Relaxed point defects in Sc2SeS2 (Immm)

Each is one defect in a periodic cell, named by the atoms that it adds and removes. Nearby atoms may have rearranged, and its site needn't be the most stable one. Unless it was free, the lattice is the bulk crystal's, which may come from another functional.

One interstitial H atom (HS20Sc20Se10, charge +1), relaxed in r2SCAN:
51
Lattice="-3.7652 10.2249 0 -5.6478 -7.6687 -5.9301 -9.413 -2.5562 5.9301" pbc="T T T"
Sc -5.646 -2.565 -4
Sc -9.405 -2.543 -4.015
Sc -9.408 2.552 -3.995
S -9.466 -5.119 -3.742
S -5.651 -5.116 -3.709
S -9.416 0.002 -3.679
S -5.655 -0.007 -3.687
S -11.293 -7.675 -2.245
S -11.24 -2.561 -2.199
S -7.529 -2.572 -2.249
S -3.759 -2.573 -2.248
S -11.286 2.57 -2.225
S -7.529 2.567 -2.221
Sc -7.623 -5.117 -2.061
Sc -7.439 5.107 -2.063
Sc -11.304 -5.132 -1.927
Sc -15.059 -0.002 -1.92
Sc -11.286 0.013 -1.919
Sc -7.528 0 -1.938
Sc -3.766 0.001 -1.941
Se -13.179 -5.103 -0.007
Se -9.394 -5.109 -0.004
H -5.64 -3.512 0.012
Se -5.647 -0.071 0.005
Se -16.942 -0.007 0.006
Se -13.171 -0.003 0.008
Se -9.406 0.005 0.001
Se -1.889 -0.005 0.005
Se -5.663 5.116 -0.006
Se -9.411 5.231 -0.001
Sc -11.297 -5.101 1.917
Sc -15.05 -0.024 1.936
Sc -11.288 -0.011 1.942
Sc -7.532 -0.012 1.942
Sc -3.766 -0.023 1.936
Sc -11.383 5.103 2.058
Sc -7.437 5.103 2.054
S -11.299 -2.558 2.246
S -15.015 2.552 2.188
S -11.292 2.569 2.224
S -7.534 2.567 2.22
S -7.536 -2.573 2.251
S -7.525 7.652 2.251
S -13.17 -0.005 3.69
S -9.405 0.003 3.692
S -13.221 5.11 3.734
S -9.404 5.11 3.705
Sc -9.425 -2.538 4.009
Sc -13.171 2.54 4.002
Sc -9.413 2.561 3.982
Se -11.291 2.546 5.922

One interstitial H atom (HS40Sc40Se20, charge -1), relaxed in r2SCAN:
101
Lattice="-7.5304 0 -11.8601 -7.5304 0 11.8601 -1.8826 12.7811 5.9301" pbc="T T T"
S -7.524 2.559 -9.624
Sc -9.399 2.527 -7.896
Se -7.531 2.56 -5.955
Se -7.526 7.653 -5.94
H -9.407 11.762 -5.935
Sc -9.419 12.689 -4.264
Sc -9.412 2.558 -4.025
Sc -5.655 2.564 -4.024
Sc -9.412 7.657 -4.002
S -9.396 0.004 -3.705
S -5.652 0.008 -3.708
S -9.402 5.115 -3.689
S -5.651 5.126 -3.693
S -9.407 10.185 -3.692
S -11.268 2.579 -2.288
S -7.534 2.568 -2.269
S -3.799 2.583 -2.288
S -11.299 7.673 -2.259
S -7.528 7.679 -2.254
S -11.266 12.769 -2.334
S -7.566 12.775 -2.336
Sc -7.523 0.007 -1.95
Sc -11.294 10.248 -1.96
Sc -7.528 10.254 -1.957
Sc -11.278 0.02 -1.943
Sc -3.775 0.024 -1.944
Sc -11.294 5.118 -1.948
Sc -7.526 5.123 -1.944
Sc -3.764 5.12 -1.949
Se -12.995 0.492 -0.008
Se -2.07 0.5 -0.011
Se -13.169 5.111 -0.006
Se -9.41 5.122 -0.006
Se -5.649 5.117 -0.006
Se -13.177 10.237 -0.01
Se -9.412 10.234 -0.014
Se -5.643 10.24 -0.008
Sc -11.283 0.025 1.927
Sc -7.532 0.004 1.933
Sc -3.781 0.019 1.928
Sc -15.06 5.088 1.932
Sc -11.294 5.118 1.937
Sc -7.533 5.119 1.934
Sc -3.771 5.117 1.939
Sc -11.295 10.233 1.923
Sc -7.53 10.238 1.923
Sc -3.759 10.251 1.94
S -15.053 7.666 2.24
S -11.289 7.675 2.241
S -7.526 7.679 2.24
S -3.765 7.673 2.241
S -11.262 2.581 2.275
S -7.529 2.567 2.254
S -3.794 2.578 2.277
S -9.403 0.007 3.69
S -5.662 0.003 3.689
S -13.176 5.111 3.676
S -9.408 5.128 3.682
S -5.661 5.125 3.682
S -1.887 5.101 3.675
S -13.174 10.227 3.681
S -9.414 10.227 3.664
S -5.652 10.232 3.681
Sc -13.185 2.534 3.969
Sc -9.404 2.563 4.012
Sc -5.654 2.56 4.011
Sc -1.877 7.648 3.982
Sc -13.177 7.667 3.98
Sc -9.409 7.677 3.986
Sc -5.644 7.678 3.985
Se -11.295 2.537 5.924
Se -3.764 2.537 5.918
Se -7.531 2.559 5.945
Se -11.293 7.672 5.923
Se -7.53 7.675 5.923
Se -3.767 7.65 5.923
Se -11.254 12.747 5.921
Se -7.567 12.746 5.923
Sc -9.406 2.533 7.882
Sc -5.655 2.532 7.878
Sc -13.181 7.678 7.86
Sc -9.412 7.663 7.864
Sc -5.65 7.664 7.864
S -9.412 5.112 8.171
S -5.645 5.109 8.174
S -13.171 10.232 8.157
S -9.409 10.221 8.174
S -5.648 10.224 8.156
S -7.532 2.561 9.606
S -11.299 7.677 9.603
S -7.533 7.667 9.605
Sc -7.53 5.088 9.918
Sc -11.292 10.237 9.914
Sc -7.528 10.229 9.912
Se -9.422 5.11 11.855
Se -9.411 10.232 11.852
Sc -7.532 10.244 13.8
S -11.26 12.773 14.174
S -7.559 12.77 14.179
S -9.413 10.181 15.534
Sc -9.412 12.689 16.098

One interstitial H atom (HS40Sc40Se20, atomic moments summing to 0.6 μB), relaxed in r2SCAN:
101
Lattice="-7.5304 0 -11.8601 -7.5304 0 11.8601 -1.8826 12.7811 5.9301" pbc="T T T"
S -7.528 2.565 -9.611
S -9.409 0.001 -8.205
S -5.665 0.001 -8.208
Sc -9.411 2.554 -7.878
Se -7.532 2.562 -5.943
Se -7.53 7.665 -5.938
H -9.304 11.854 -5.935
Sc -9.424 12.767 -4.065
Sc -9.416 2.565 -4.007
Sc -5.654 2.566 -4.008
Sc -9.415 7.665 -4.003
S -9.396 0.004 -3.702
S -5.655 0.004 -3.701
S -9.409 5.117 -3.683
S -5.645 5.12 -3.685
S -9.409 10.221 -3.699
S -11.294 2.563 -2.262
S -7.535 2.563 -2.261
S -3.78 2.565 -2.263
S -11.299 7.676 -2.26
S -7.534 7.677 -2.26
Sc -11.266 0.005 -1.973
Sc -3.786 0.008 -1.966
Sc -11.291 10.236 -1.951
Sc -7.525 0.003 -1.939
Sc -11.295 5.12 -1.94
Sc -7.527 5.12 -1.94
Sc -3.763 5.119 -1.939
Sc -7.53 10.235 -1.949
Se -13.101 0.27 -0.007
Se -1.962 0.251 -0.008
Se -13.178 5.111 -0.005
Se -9.413 5.119 -0.005
Se -5.649 5.12 -0.004
Se -13.177 10.23 -0.009
Se -9.413 10.227 -0.011
Se -5.646 10.232 -0.009
Sc -7.535 0.003 1.926
Sc -15.063 5.112 1.933
Sc -11.299 5.119 1.931
Sc -7.533 5.119 1.931
Sc -3.77 5.121 1.932
Sc -11.293 10.225 1.925
Sc -7.534 10.227 1.925
Sc -3.765 10.237 1.932
Sc -11.271 0.007 1.958
Sc -3.793 0.007 1.951
S -11.284 2.562 2.247
S -7.527 2.562 2.248
S -3.771 2.564 2.249
S -15.056 7.675 2.245
S -11.293 7.673 2.244
S -7.525 7.674 2.244
S -3.762 7.677 2.245
S -9.404 0.004 3.688
S -5.664 0.002 3.685
S -13.179 5.115 3.675
S -9.416 5.12 3.674
S -5.653 5.119 3.675
S -1.889 5.114 3.674
S -13.183 10.232 3.679
S -9.415 10.227 3.668
S -5.65 10.233 3.678
Sc -13.177 2.554 3.982
Sc -9.41 2.566 3.994
Sc -5.646 2.564 3.994
Sc -13.175 7.667 3.988
Sc -9.41 7.673 3.987
Sc -5.644 7.672 3.988
Sc -1.88 7.661 3.987
Se -11.297 2.556 5.923
Se -7.532 2.564 5.928
Se -3.766 2.556 5.924
Se -11.294 7.672 5.923
Se -7.531 7.672 5.923
Se -3.764 7.666 5.923
Se -11.289 12.766 5.923
Se -7.54 12.767 5.923
Sc -9.418 2.558 7.863
Sc -5.654 2.556 7.863
Sc -13.181 7.671 7.857
Sc -9.415 7.67 7.86
Sc -5.651 7.668 7.859
S -9.401 0.003 8.189
S -5.658 0.001 8.194
S -9.412 5.117 8.177
S -5.643 5.116 8.177
S -13.176 10.233 8.165
S -9.408 10.226 8.174
S -5.643 10.231 8.165
S -7.537 2.563 9.596
S -11.302 7.674 9.602
S -7.532 7.67 9.603
Sc -7.529 5.109 9.919
Sc -11.288 10.225 9.916
Sc -7.53 10.223 9.915
Se -9.414 5.113 11.856
Se -9.413 10.226 11.854
Sc -7.534 10.235 13.791
S -9.417 10.22 15.54
Sc -9.419 12.764 15.909
